Relaxed structures from a DFT study of a free-standing 1.05 nm diameter [0001] nanowire of Co (P63/mmc); 33 atoms per repeat

They can include metastable forms, forms that only their symmetry keeps from distorting, and reference structures, such as a clean host or a free molecule. Many lattices were held, and may come from another functional.

A wire (33 Co atoms, net moment 57.9 μB), relaxed in PBEsol:
33
Lattice="3.9624 0 0 0 21 0 0 -10.5 18.1865" pbc="T F F"
Co 0.991 4.505 4.538
Co 0.991 6.967 4.542
Co 2.972 5.733 5.129
Co 2.972 3.373 5.183
Co 2.972 8.096 5.186
Co 0.991 3.266 6.545
Co 0.991 5.718 6.553
Co 0.991 8.192 6.555
Co 2.972 6.949 7.249
Co 2.972 2.124 7.288
Co 2.972 4.501 7.258
Co 2.972 9.325 7.296
Co 0.991 2.051 8.649
Co 0.991 4.503 8.662
Co 0.991 6.962 8.672
Co 0.991 9.33 8.65
Co 2.972 8.214 9.341
Co 2.972 0.925 9.423
Co 2.972 3.286 9.362
Co 2.972 5.742 9.377
Co 0.991 0.933 10.726
Co 0.991 3.284 10.768
Co 0.991 5.741 10.787
Co 0.991 8.202 10.798
Co 2.972 9.209 11.379
Co 2.972 2.059 11.494
Co 2.972 4.502 11.487
Co 2.972 6.946 11.536
Co 0.991 6.906 12.848
Co 0.991 2.167 12.855
Co 0.991 4.523 12.911
Co 2.972 3.289 13.511
Co 2.972 5.731 13.521
